Relaxed structures: amorphous Al80Si15B5 oxynitride with 8% N

A learned potential made each cell by melting and quenching, and DFT then relaxed it at 0 K.

A cell of the glass, with its volume free (Al31B2N5O54Si6), relaxed in r2SCAN+rVV10:
98
Lattice="10.2711 0 0 0 10.2711 0 0 0 10.2711" pbc="T T T"
Al 9.074 7.849 0.02
O 2.283 4.956 0.218
Al 3.211 6.551 0.426
O 8.194 6.456 0.557
O 7.08 2.858 0.737
Al 1.802 8.946 0.84
O 10.225 8.766 0.897
O 1.441 2.774 0.96
Al 5.719 4.097 1.038
O 5.772 0.238 1.061
Si 10.133 2.974 1.309
O 4.353 5.481 1.477
Al 2.835 3.922 1.554
O 6.106 7.504 1.556
Al 7.366 1.316 1.652
O 4.403 2.997 1.659
O 9.326 1.621 1.811
O 2.751 7.749 1.802
Al 6.44 9.147 2.016
N 9.835 4.444 2.087
Al 8.347 5.495 2.057
O 8.01 9.93 2.1
O 1.375 10.249 2.12
Al 9.82 10.017 2.164
O 6.655 4.967 2.33
Al 5.458 6.306 2.739
Al 4.72 2.123 3.118
O 6.444 1.662 3.219
N 2.15 4.06 3.188
Si 0.648 4.813 3.39
O 3.641 0.812 3.491
O 8.666 6.461 3.477
Al 2.508 7.338 3.514
O 5.815 9.124 3.595
Al 1.917 0.213 3.772
O 1.069 6.354 3.763
O 10.078 9.22 3.774
O 4.146 6.684 3.854
Al 4.388 9.663 4.297
O 4.577 3.271 4.492
O 10.169 3.938 4.62
O 6.388 6.513 4.607
N 2.689 8.912 4.593
O 1.075 1.421 4.719
Al 3.02 4.09 4.692
Al 6.817 1.001 4.832
Si 7.981 6.405 4.895
Si 9.292 9.266 5.134
O 8.202 0.124 5.176
Si 0.612 2.739 5.506
Al 4.851 6.369 5.542
O 5.322 0.303 5.593
O 7.029 2.584 5.711
O 3.361 5.439 5.736
O 8.514 7.823 5.738
Al 5.463 3.32 6
O 1.961 3.533 6.049
O 8.323 5.303 6.022
Al 8.38 3.57 6.421
Al 2.672 8.458 6.382
O 0.089 9.455 6.393
O 9.751 2.522 6.64
O 5.682 4.952 6.565
O 4.428 7.814 6.612
Al 4.539 0.476 7.123
O 4.484 2.266 7.058
Al 2.351 5.06 7.121
O 1.863 7.053 7.073
O 2.888 10.05 7.274
Al 8.248 7.757 7.562
B 9.896 9.872 7.609
O 8.481 9.623 7.808
O 7.636 3.761 8.073
Al 6.512 5.176 8.098
O 3.673 4.465 8.214
N 6.745 7.036 8.235
Al 5.157 8.028 8.222
O 0.961 5.025 8.272
Si 3.677 2.87 8.446
O 5.244 9.833 8.489
N 2.113 2.344 8.614
Al 0.98 6.782 8.551
O 9.605 7.384 8.624
O 0.353 10.251 8.64
Al 1.99 0.561 8.697
B 7.984 10.04 9.121
O 7.9 1.053 9.405
O 4.669 2.087 9.481
Al 8.036 2.799 9.499
Al 1.24 3.713 9.515
O 4.588 7.288 9.701
O 6.095 5.005 9.814
O 1.869 7.539 9.821
O 7.744 8.971 9.916
Al 4.62 0.421 10.047
O 9.694 3.245 9.959
O 2.898 10.107 10.093
Al 6.366 6.757 10.206

A cell of the glass, with its volume free (Al33B2N5O57Si6), relaxed in r2SCAN+rVV10:
103
Lattice="10.2541 0 0 0 10.2541 0 0 0 10.2541" pbc="T T T"
O 3.41 2.415 0.061
Si 3.41 0.749 0.214
O 5.966 9.013 0.336
O 0.483 8.507 0.431
O 7.199 1.105 0.486
Si 5.574 4.857 0.529
Al 0.071 10.211 0.681
O 9.018 3.262 0.757
N 3.927 4.947 1.019
Si 6.104 7.569 0.985
O 1.085 3.765 1.267
Al 0.644 7.028 1.342
Al 2.825 3.531 1.37
O 2.396 6.843 1.423
O 9.611 5.824 1.499
O 0.364 1.35 1.647
O 3.816 0.514 1.734
O 6.749 4.709 1.712
Al 7.442 0.329 1.973
Si 10.143 2.824 2.013
O 7.384 7.457 1.965
O 9.029 9.66 1.975
O 4.93 7.492 2.245
Al 8.067 5.895 2.3
Al 3.695 6.181 2.5
O 5.688 2.501 2.716
Al 4.178 1.682 2.964
O 0.533 8.012 2.996
O 2.993 3.016 3.077
O 8.004 1.521 3.175
O 6.341 9.965 3.193
Al 6.183 4.146 3.382
Si 9.703 9.189 3.383
O 4.684 5.038 3.581
Al 5.543 8.49 3.623
N 9.962 3.104 3.678
O 7.52 5.407 3.93
O 2.523 5.967 3.896
Al 6.464 1.53 4.194
O 0.032 0.194 4.305
Al 3.194 4.341 4.412
Al 1.181 7.002 4.35
O 8.654 8.508 4.403
Al 9.118 1.621 4.523
O 10.248 5.766 4.497
O 4.661 1.132 4.562
O 4.119 8.996 4.568
O 6.356 3.276 4.936
Si 0.079 4.226 4.882
O 6.093 7.549 5.069
B 3.961 0.039 5.191
O 1.624 3.785 5.496
Al 7.308 6.286 5.452
O 2.63 0.487 5.585
O 7.673 1.265 5.63
O 1.249 8.273 5.551
B 8.891 8.374 5.77
O 4.003 4.423 6.031
Al 0.941 10.076 5.951
O 9.405 3.905 6.175
Al 4.892 8.223 6.239
O 8.589 7.17 6.294
Al 5.671 3.941 6.37
O 3.538 7.145 6.515
O 9.355 9.419 6.546
O 4.685 10.026 6.559
O 0.383 1.444 6.749
N 6.811 5.285 7.031
Al 1.459 2.865 7.078
Al 3.182 5.54 7.112
Al 1.959 7.78 7.135
O 1.441 5.958 7.167
Al 7.037 1.476 7.289
Al 3.328 0.527 7.408
O 5.529 2.53 7.471
Al 8.329 4.233 7.514
O 2.021 9.592 7.647
O 2.991 2.239 7.708
O 5.649 8.007 7.849
O 7.197 10.18 8.097
O 0.341 8.013 8.212
Al 9.781 1.755 8.343
N 8.131 2.568 8.322
Al 8.846 9.12 8.287
Al 0.141 6.302 8.364
Al 6.749 6.715 8.429
O 0.621 3.13 8.709
O 3.589 4.803 8.651
Al 4.273 3.086 8.763
O 9.152 5.141 8.784
O 8.081 7.723 8.933
Al 5.826 9.443 8.918
O 2.793 7.567 9.021
O 4.308 0.293 9.119
O 9.707 0.212 9.236
Al 1.589 8.836 9.316
O 5.863 3.529 9.847
O 1.076 5.772 9.829
Al 2.894 6.086 10.032
Al 7.499 2.631 10.096
Al 10.237 4.362 10.112
N 5.926 6.334 10.071
O 1.952 0.122 10.174

A cell of the glass, with its volume free (Al33B2N5O57Si6), relaxed in r2SCAN+rVV10:
103
Lattice="10.2884 0 0 0 10.2884 0 0 0 10.2884" pbc="T T T"
O 4.58 3.926 0.002
Al 7.205 1.656 0.085
Al 3.871 2.298 0.066
B 7.785 6.547 0.096
O 5.503 1.586 0.461
O 10.188 4.578 0.529
O 2.45 5.26 0.517
O 5.037 9.296 0.506
Al 2.115 7.103 0.567
Al 4.324 5.51 0.794
N 2.255 9.116 0.767
Si 1.373 3.934 1.022
Al 6.691 9.066 0.985
O 9.705 9.915 1.188
N 8.329 2.552 1.282
O 8.392 6.49 1.369
O 0.641 7.299 1.526
Si 3.81 8.921 1.497
N 3.77 7.211 1.674
O 0.816 2.476 1.833
O 3.491 1.979 1.89
Al 10.058 5.85 1.9
Al 9.76 1.277 2.076
Al 0.861 9.005 2.053
Al 5.09 1.052 2.195
O 6.719 0.092 2.298
O 5.221 5.195 2.423
O 1.203 4.742 2.523
O 6.54 7.873 2.502
Al 2.067 1.584 2.822
O 4.046 9.93 2.767
O 0.922 0.286 2.904
Al 5.059 6.928 2.935
Al 7.618 2.607 2.969
O 5.849 2.404 3.169
Al 8.056 7.235 3.171
O 9.417 6.129 3.522
O 8.608 1.278 3.6
Al 5.646 4.095 3.728
O 8.833 8.846 3.816
Al 7.544 10.101 3.834
O 7.476 4.09 3.953
O 1.035 8.198 3.972
Al 1.385 4.217 4.166
O 1.693 2.467 4.383
O 4.889 6.943 4.649
Al 8.548 5.222 4.836
O 2.335 5.503 4.838
O 7.453 6.683 4.801
Si 10.185 9.002 4.841
O 10.188 4.388 5.062
O 6.533 9.461 5.2
O 4.895 4.372 5.291
O 0.075 0.165 5.401
Al 1.241 6.875 5.368
Al 0.714 1.692 5.739
O 4.566 1.681 5.782
Al 3.837 5.953 5.814
Al 6.248 7.605 5.759
O 10.171 7.986 6.128
O 2.68 7.5 6.156
Al 5.703 0.308 6.322
O 6.803 1.881 6.515
Al 5.442 3.1 6.492
O 9.686 2.523 6.62
O 8.461 4.967 6.721
O 3.98 9.972 6.737
Al 10.115 4.309 6.854
O 0.705 5.97 6.984
O 4.864 7.55 6.956
O 1.834 1.797 7.076
Al 3.525 1.407 7.249
Si 3.413 8.506 7.213
Al 8.298 1.861 7.412
O 3.376 5.214 7.519
O 7.052 7.058 7.473
O 8.392 0.139 7.646
O 6.146 4.52 7.582
O 1.84 9.144 7.819
Si 7.411 5.528 7.868
Al 0.535 7.883 7.924
O 4.402 2.83 7.968
O 6.195 9.602 7.982
O 0.768 3.886 8.318
Al 1.803 5.385 8.3
B 7.397 10.005 8.477
Al 4.677 4.564 8.627
Al 5.582 7.726 8.717
Al 1.32 2.144 8.781
O 3.853 8.44 8.833
O 7.985 2.646 8.998
O 3.089 1.027 9.122
O 9.78 8.608 9.114
O 1.515 6.889 9.153
O 0.118 0.997 9.382
Al 2.636 9.631 9.371
N 7.962 5.43 9.484
O 4.981 6.162 9.492
Si 9.465 10.008 9.811
N 7.704 10.193 9.916
O 6.989 7.652 10.116
O 2.114 2.961 10.167
Al 8.664 3.845 10.201

A cell of the glass, with its volume free (Al33B2N5O57Si6), relaxed in r2SCAN+rVV10:
103
Lattice="10.3284 0 0 0 10.3284 0 0 0 10.3284" pbc="T T T"
O 2.431 6.211 0.145
Al 4.335 2.978 0.361
O 6.477 9.248 0.4
Al 8.847 1.118 0.515
Al 2.983 7.973 0.531
Al 9.996 8.288 0.697
O 3.286 9.771 0.654
Al 5.875 0.526 0.799
O 7.178 1.687 0.821
O 5.742 3.954 0.764
O 9.437 9.915 0.815
Al 7.508 3.49 0.921
Al 8.316 6.168 1.069
O 9.327 2.644 1.226
O 1.321 3.731 1.213
Al 2.124 5.246 1.612
O 6.574 6.632 1.594
Al 2.647 0.805 1.652
O 3.766 2.231 1.903
O 9.795 6.913 1.871
Al 5.441 5.288 1.962
Al 6.161 8.437 2.034
Si 0.346 2.797 2.085
O 3.737 4.808 2.15
O 1.998 7.828 2.063
O 4.389 7.855 2.141
O 1.041 1.303 2.299
O 7.835 4.466 2.379
O 5.562 10.319 2.426
O 1.324 5.52 3.143
O 7.596 8.666 3.063
O 2.652 10.013 3.117
Si 3.219 8.436 3.206
Al 0.733 7.19 3.346
Al 4.022 3.313 3.391
O 0.032 8.897 3.443
O 5.637 4.356 3.54
O 10.282 3.21 3.561
Al 0.879 0.159 3.712
O 9.128 0.562 3.827
Si 7.274 4.416 3.938
Si 8.779 9.253 3.948
Al 5.273 0.305 4.111
Al 1.031 4.299 4.338
O 4.341 1.768 4.443
O 2.441 7.623 4.396
O 4.625 8.907 4.369
O 2.647 3.558 4.594
O 7.975 5.668 4.679
Al 8.216 1.525 5.016
O 6.745 0.419 5.103
N 7.561 3.218 5.102
O 0.351 6.779 5.14
O 1.483 0.58 5.271
O 4.738 6.342 5.506
O 8.781 8.837 5.511
Si 4.88 7.911 5.69
Al 3.336 2.34 5.874
O 0.113 4.313 5.85
Al 8.702 4.75 6.048
Al 1.976 7.096 6.084
Al 9.566 7.517 6.283
O 9.345 1.428 6.382
O 4.661 3.352 6.547
O 6.098 8.474 6.513
O 3.481 8.291 6.588
Al 0.737 1.091 6.717
Al 6.534 3.183 6.742
Al 4.573 5.155 6.821
Al 6.323 10.214 6.836
O 4.501 0.174 6.892
Al 1.278 4.156 7.102
N 2.491 5.529 7.114
O 6.343 4.913 7.214
O 8.75 6.288 7.206
O 0.778 7.982 7.24
B 3.52 9.575 7.165
N 1.964 2.41 7.251
O 6.893 1.561 7.395
O 8.403 3.845 7.578
Al 8.572 0.876 7.886
O 0.032 10.316 8.047
N 2.561 9.862 8.138
O 7.618 9.721 8.194
Al 7.541 5.574 8.359
Si 1.073 9.11 8.405
O 4.541 5.842 8.58
O 0.631 4.011 8.812
O 6.483 7.062 8.895
Al 2.875 5.455 8.961
Al 1.87 2.749 9.126
Al 9.249 3.649 9.085
B 5.105 6.996 9.052
O 9.08 1.87 9.243
Al 7.382 8.507 9.43
Al 3.362 0.368 9.509
O 3.256 3.778 9.536
O 4.326 7.917 9.627
O 4.8 1.357 9.94
O 1.081 8.448 9.896
N 8.185 4.798 10.046
O 8.657 7.54 10.114
O 2.115 1.437 10.2

A cell of the glass, with its volume free (Al30B2N4O54Si6), relaxed in r2SCAN+rVV10:
96
Lattice="10.1733 0 0 0 10.1733 0 0 0 10.1733" pbc="T T T"
O 6.014 0.62 0.239
Al 7.515 9.918 0.291
O 3.286 10.058 0.264
Al 4.305 1.232 0.542
O 2.974 2.748 0.533
Al 6.092 4.82 0.632
O 7.227 8.154 0.743
O 6.842 3.248 0.81
O 3.291 6.607 0.831
O 0.082 9.453 0.761
O 9.2 4.289 0.856
Al 4.863 7.383 1.051
O 0.296 2.124 1.157
Al 8.613 2.741 1.315
Al 1.604 3.166 1.603
O 1.512 4.852 1.748
O 1.198 7.551 1.696
O 5.645 6 1.887
Si 2.167 6.264 1.98
O 4.957 8.672 2.123
O 7.861 10.05 2.181
O 4.25 1.137 2.389
Al 7.496 8.342 2.482
Al 0.417 8.975 2.578
Al 3.721 9.569 2.837
O 8.326 2.056 2.896
B 8.603 0.761 2.995
O 2.128 2.527 3.215
O 9.176 7.928 3.151
O 1.984 9.635 3.247
O 4.352 3.722 3.42
O 2.84 6.316 3.438
Si 3.742 2.253 3.473
O 7.351 4.854 3.524
Al 6.122 6.011 3.605
O 9.645 0.197 3.736
N 6.715 7.749 4.068
O 10.078 3.739 4.233
Al 3.428 4.95 4.323
Al 8.619 4.482 4.561
O 3.983 9.125 4.633
O 3.773 1.401 4.85
Al 1.238 2.89 4.802
Al 8.451 7.636 4.757
O 4.92 5.716 4.976
Al 2.401 9.988 5.07
Al 5.562 8.661 5.245
O 2.36 4.18 5.482
O 8.857 6.078 5.463
Al 9.983 0.133 5.6
N 1.298 1.239 5.645
O 8.617 9.032 5.85
O 1.193 8.863 5.867
O 6.05 0.036 6.134
O 8.02 3.643 6.066
O 5.417 2.733 6.317
Al 4.665 1.184 6.365
Si 5.053 6.116 6.581
O 5.571 7.62 6.656
O 8.9 1.135 6.794
Si 6.592 3.578 6.902
Al 7.618 10.077 6.956
O 0.86 6.091 7.069
O 6.174 5.107 7.211
Al 9.289 5.872 7.153
O 3.372 0.382 7.329
O 0.611 3.192 7.268
Al 2.002 4.588 7.29
O 3.617 5.927 7.287
Al 1.238 7.814 7.295
Al 1.797 1.753 7.37
Al 9.05 2.866 7.387
O 3.017 3.021 7.804
O 8.197 7.093 7.882
O 7.278 2.719 8.153
B 8.71 8.355 8.209
O 10.037 8.574 8.224
O 9.029 4.59 8.348
N 7.637 9.23 8.635
O 1.251 0.776 8.788
N 2.248 7.959 8.832
Al 2.736 9.749 8.85
O 2.366 4.859 9.104
Al 3.436 6.398 9.151
Al 6.862 7.451 9.229
O 4.803 2.319 9.31
Si 3.556 3.564 9.334
O 5.112 7.324 9.457
Al 6.554 2.131 9.663
O 4.692 4.739 9.718
Si 8.925 5.304 9.87
O 7.32 5.766 9.905
O 9.852 6.586 9.897
O 8.484 1.339 10.111
Al 0.754 7.934 10.084
Al 0.119 0.866 10.151

A cell of the glass, with its volume free (Al31B2N5O54Si6), relaxed in r2SCAN+rVV10:
98
Lattice="10.2917 0 0 0 10.2917 0 0 0 10.2917" pbc="T T T"
O 7.739 1.27 0.323
O 2.489 1.619 0.252
N 10.154 8.67 0.61
O 8.905 5.991 0.843
Al 6.194 2.135 0.925
Al 8.985 10.192 1.029
Si 5.593 5.237 1.08
Al 2.564 6.17 1.083
Al 9.972 4.576 1.159
O 4.014 5.215 1.246
Al 1.664 8.989 1.232
O 6.336 6.728 1.265
O 4.652 1.451 1.599
O 0.776 2.898 1.551
O 0.949 5.732 1.71
O 2.965 7.727 1.696
Si 3.025 1.313 1.792
O 6.262 3.894 1.753
Al 9.975 7.128 1.938
O 7.695 9.454 2.091
O 8.85 3.578 2.308
Al 6.496 8.161 2.305
N 2.414 10.208 2.389
O 9.411 0.919 2.489
O 6.673 1.711 2.669
Si 10.017 2.457 2.706
O 0.808 8.187 2.873
O 5.084 8.979 3.001
Al 3.343 8.773 3.056
O 3.138 2.357 3.17
Al 7.86 0.632 3.398
Al 4.961 1.864 3.438
Al 7.173 3.482 3.408
O 9.127 6.813 3.456
O 6.71 7.551 3.979
N 0.347 2.651 4.205
O 5.484 3.348 4.238
O 7.411 4.976 4.333
Si 7.878 6.491 4.376
O 8.005 2.222 4.534
Al 0.989 7.856 4.549
Al 2.063 2.531 4.576
O 2.83 7.933 4.647
O 4.837 0.578 4.699
Al 5.786 9.211 4.672
O 7.415 9.957 4.792
Al 9.392 2.607 5.483
O 4.408 5.853 5.534
O 2.285 1.096 5.649
O 0.169 9.044 5.594
O 2.08 3.92 5.703
Al 5.062 4.219 5.7
O 0.425 6.622 5.707
O 8.164 6.778 6.016
Si 3.82 7.313 5.954
O 4.973 8.464 6.009
Al 0.757 4.99 6.148
Al 4.088 1.074 6.228
Al 0.833 0.249 6.299
Al 7.89 0.33 6.379
O 9.537 1.099 6.407
O 4.146 2.835 6.474
O 9.622 3.983 6.555
Al 9.535 7.903 6.692
O 6.43 1.007 7.009
O 6.239 4.435 7.071
Al 7.21 5.89 7.249
O 8.219 9.101 7.252
Al 2.656 3.448 7.432
N 2.88 7.237 7.364
O 1.538 9.889 7.722
O 1.327 4.996 7.805
O 3.983 0.656 7.958
Al 9.403 4.055 8.341
Si 2.685 5.844 8.341
O 6.439 7.024 8.316
O 1.691 2.23 8.354
Al 5.639 0.9 8.548
N 3.709 4.549 8.472
O 8.452 5.506 8.458
O 0.021 7.883 8.45
Al 1.884 8.301 8.542
Al 7.007 8.644 8.49
Al 5.408 4.01 8.647
O 8.444 2.61 8.709
Al 2.484 0.595 8.906
O 6.118 9.78 9.371
O 5.626 2.43 9.488
B 9.634 8.191 9.646
B 8.67 1.747 9.696
O 2.189 6.639 9.692
O 8.246 8.043 9.666
O 0.053 3.961 9.817
O 6.239 5.019 9.865
Al 7.609 6.308 9.897
O 2.377 9.364 9.892
O 9.91 1.147 10.023
Al 0.966 2.451 10.067
